Relaxed crystal structures

WN (Pm-3m), relaxed in r2SCAN:
{"group": "Pm-3m", "cell": {"a": 4.101}, "sites": [["W", "3c", 0, 0.5, 0.5], ["N", "3d", 0.5, 0, 0]]}

W7N8 (Ama2), relaxed in r2SCAN:
{"group": "Ama2", "cell": {"a": 11.296, "b": 9.865, "c": 5.685}, "sites": [["W", "4a", 0, 0, 0], ["W", "4b", 0.25, 0.0781, 0.2857], ["W", "4b", 0.25, 0.0822, 0.7728], ["W", "4b", 0.25, 0.3318, 0.5273], ["W", "4b", 0.25, 0.3352, 0.0237], ["W", "8c", 0.0003, 0.2651, 0.2909], ["N", "8c", 0.1303, 0.412, 0.7704], ["N", "8c", 0.1323, 0.1635, 0.0311], ["N", "8c", 0.1326, 0.1688, 0.5279], ["N", "8c", 0.1354, 0.4144, 0.2798]]}

W7N8 (P63/mmc), relaxed in r2SCAN:
{"group": "P6_3/mmc", "cell": {"a": 5.659, "c": 11.301}, "sites": [["W", "6g", 0.5, 0, 0], ["W", "2b", 0, 0, 0.25], ["W", "6h", 0.4958, -0.0084, 0.25], ["N", "12k", 0.1677, 0.3354, 0.1305], ["N", "4f", "1/3", "2/3", 0.6305]]}

TaW6N8 (P63/mmc), relaxed in r2SCAN:
{"group": "P6_3/mmc", "cell": {"a": 5.696, "c": 11.266}, "sites": [["W", "6g", 0.5, 0, 0], ["Ta", "2b", 0, 0, 0.25], ["W", "6h", 0.4961, -0.0078, 0.25], ["N", "12k", 0.1695, 0.339, 0.129], ["N", "4f", "1/3", "2/3", 0.63]]}

Ti2W7N10 (P4/mmm), relaxed in r2SCAN:
{"group": "P4/mmm", "cell": {"a": 4.108, "c": 12.386}, "sites": [["Ti", "2f", 0, 0.5, 0], ["W", "2h", 0.5, 0.5, 0.1778], ["W", "4i", 0, 0.5, 0.3325], ["W", "1d", 0.5, 0.5, 0.5], ["N", "1a", 0, 0, 0], ["N", "1c", 0.5, 0.5, 0], ["N", "4i", 0, 0.5, 0.1695], ["N", "2g", 0, 0, 0.3362], ["N", "2e", 0, 0.5, 0.5]]}

V2W7N10 (Pmm2), relaxed in r2SCAN:
{"group": "Pmm2", "cell": {"a": 4.095, "b": 12.254, "c": 4.101}, "sites": [["V", "1a", 0, 0, 0], ["V", "1c", 0.5, 0, 0.4541], ["W", "1b", 0, 0.5, 0.5011], ["W", "2g", 0, 0.1741, 0.4996], ["W", "2g", 0, 0.3311, 0.9997], ["W", "2h", 0.5, 0.3312, 0.5001], ["N", "1a", 0, 0, 0.4978], ["N", "1b", 0, 0.5, 0.0006], ["N", "1c", 0.5, 0, 0.0087], ["N", "1d", 0.5, 0.5, 0.5], ["N", "2g", 0, 0.1662, 0.9996], ["N", "2h", 0.5, 0.1657, 0.4984], ["N", "2h", 0.5, 0.3342, 0.0004]]}

V2W10N13 (P4/mbm), relaxed in r2SCAN:
{"group": "P4/mbm", "cell": {"a": 5.802, "c": 16.362}, "sites": [["V", "4g", 0.2206, 0.7206, 0], ["W", "4e", 0, 0, 0.1306], ["W", "8k", 0.2506, 0.7506, 0.2476], ["W", "4e", 0, 0, 0.3757], ["W", "4h", 0.2498, 0.7498, 0.5], ["N", "2a", 0, 0, 0], ["N", "2d", 0, 0.5, 0], ["N", "8k", 0.2462, 0.7462, 0.1245], ["N", "4f", 0, 0.5, 0.2505], ["N", "8k", 0.2496, 0.7496, 0.3748], ["N", "2c", 0, 0.5, 0.5]]}

V2W7N10 (P4/mbm), relaxed in r2SCAN:
{"group": "P4/mbm", "cell": {"a": 5.806, "c": 12.244}, "sites": [["V", "4g", 0.2203, 0.7203, 0], ["W", "4e", 0, 0, 0.174], ["W", "8k", 0.2507, 0.7507, 0.331], ["W", "2b", 0, 0, 0.5], ["N", "2a", 0, 0, 0], ["N", "2d", 0, 0.5, 0], ["N", "8k", 0.2462, 0.7462, 0.1661], ["N", "4f", 0, 0.5, 0.334], ["N", "4h", 0.2493, 0.7493, 0.5]]}

Cr2W10N13 (P4/mbm), relaxed in r2SCAN:
{"group": "P4/mbm", "cell": {"a": 5.795, "c": 16.393}, "sites": [["Cr", "4g", 0.2341, 0.7341, 0], ["W", "4e", 0, 0, 0.1331], ["W", "8k", 0.2513, 0.7513, 0.2475], ["W", "4e", 0, 0, 0.3763], ["W", "4h", 0.2497, 0.7497, 0.5], ["N", "2a", 0, 0, 0], ["N", "2d", 0, 0.5, 0], ["N", "8k", 0.2508, 0.7508, 0.1242], ["N", "4f", 0, 0.5, 0.252], ["N", "8k", 0.25, 0.75, 0.375], ["N", "2c", 0, 0.5, 0.5]]}

V2W10N13 (I4/mmm), relaxed in r2SCAN:
{"group": "I4/mmm", "cell": {"a": 4.099, "c": 32.665}, "sites": [["V", "4d", 0, 0.5, 0.25], ["W", "4c", 0, 0.5, 0], ["W", "4e", 0, 0, 0.4373], ["W", "8g", 0, 0.5, 0.126], ["W", "4e", 0, 0, 0.3136], ["N", "2a", 0, 0, 0], ["N", "8g", 0, 0.5, 0.0627], ["N", "4e", 0, 0, 0.1254], ["N", "8g", 0, 0.5, 0.1879], ["N", "4e", 0, 0, 0.2503]]}

V2W10N13 (Pmm2), relaxed in r2SCAN:
{"group": "Pmm2", "cell": {"a": 4.095, "b": 8.185, "c": 8.186}, "sites": [["V", "1c", 0.5, 0, 0], ["V", "1a", 0, 0, 0.2345], ["W", "1c", 0.5, 0, 0.4828], ["W", "1d", 0.5, 0.5, -0.0196], ["W", "1d", 0.5, 0.5, 0.4798], ["W", "2g", 0, 0.2616, -0.0156], ["W", "2g", 0, 0.2506, 0.4795], ["W", "1a", 0, 0, 0.7141], ["W", "1b", 0, 0.5, 0.2311], ["W", "1b", 0, 0.5, 0.7289], ["N", "1a", 0, 0, -0.0174], ["N", "2g", 0, 0.2482, 0.2322], ["N", "2g", 0, 0.2506, 0.7305], ["N", "1c", 0.5, 0, 0.2342], ["N", "1c", 0.5, 0, 0.733], ["N", "1d", 0.5, 0.5, 0.231], ["N", "1d", 0.5, 0.5, 0.7301], ["N", "2h", 0.5, 0.2495, -0.0177], ["N", "2h", 0.5, 0.2502, 0.4792]]}

Ti2W7N10 (I4/mmm), relaxed in r2SCAN:
{"group": "I4/mmm", "cell": {"a": 4.115, "c": 24.713}, "sites": [["Ti", "4d", 0, 0.5, 0.25], ["W", "2a", 0, 0, 0], ["W", "8g", 0, 0.5, 0.0835], ["W", "4e", 0, 0, 0.1621], ["N", "4c", 0, 0.5, 0], ["N", "4e", 0, 0, 0.4179], ["N", "8g", 0, 0.5, 0.1656], ["N", "4e", 0, 0, 0.2472]]}

Ti2W7N10 (Pm), relaxed in r2SCAN:
{"group": "Pm", "cell": {"a": 5.829, "b": 4.109, "c": 9.228, "beta": 108.84}, "sites": [["Ti", "1b", 0, 0.5, 0], ["Ti", "1a", 0.3249, 0, 0.1609], ["W", "1b", 0.6501, 0.5, 0.3198], ["W", "1b", 0.3228, 0.5, 0.6621], ["W", "1a", -0.0196, 0, 0.4903], ["W", "1a", 0.6373, 0, 0.8151], ["W", "1a", 0.8163, 0, 0.1702], ["W", "1a", 0.485, 0, 0.493], ["W", "1a", 0.1721, 0, 0.8195], ["N", "1a", -0.0119, 0, -0.0077], ["N", "1a", 0.1528, 0, 0.3285], ["N", "1a", 0.8225, 0, 0.6589], ["N", "1a", 0.4912, 0, -0.0087], ["N", "1b", 0.3211, 0.5, 0.1601], ["N", "1b", -0.0148, 0.5, 0.4931], ["N", "1b", 0.6558, 0.5, 0.8237], ["N", "1b", 0.8196, 0.5, 0.1598], ["N", "1b", 0.4851, 0.5, 0.4912], ["N", "1b", 0.1552, 0.5, 0.8239]]}

Ti2W7N10 (P4/mbm), no spin, relaxed in r2SCAN:
{"group": "P4/mbm", "cell": {"a": 5.812, "c": 12.38}, "sites": [["Ti", "4g", 0.2389, 0.7389, 0], ["W", "4e", 0, 0, 0.1777], ["W", "8k", 0.2508, 0.7508, 0.3325], ["W", "2b", 0, 0, 0.5], ["N", "2a", 0, 0, 0], ["N", "2d", 0, 0.5, 0], ["N", "8k", 0.2487, 0.7487, 0.1695], ["N", "4f", 0, 0.5, 0.3362], ["N", "4h", 0.2499, 0.7499, 0.5]]}
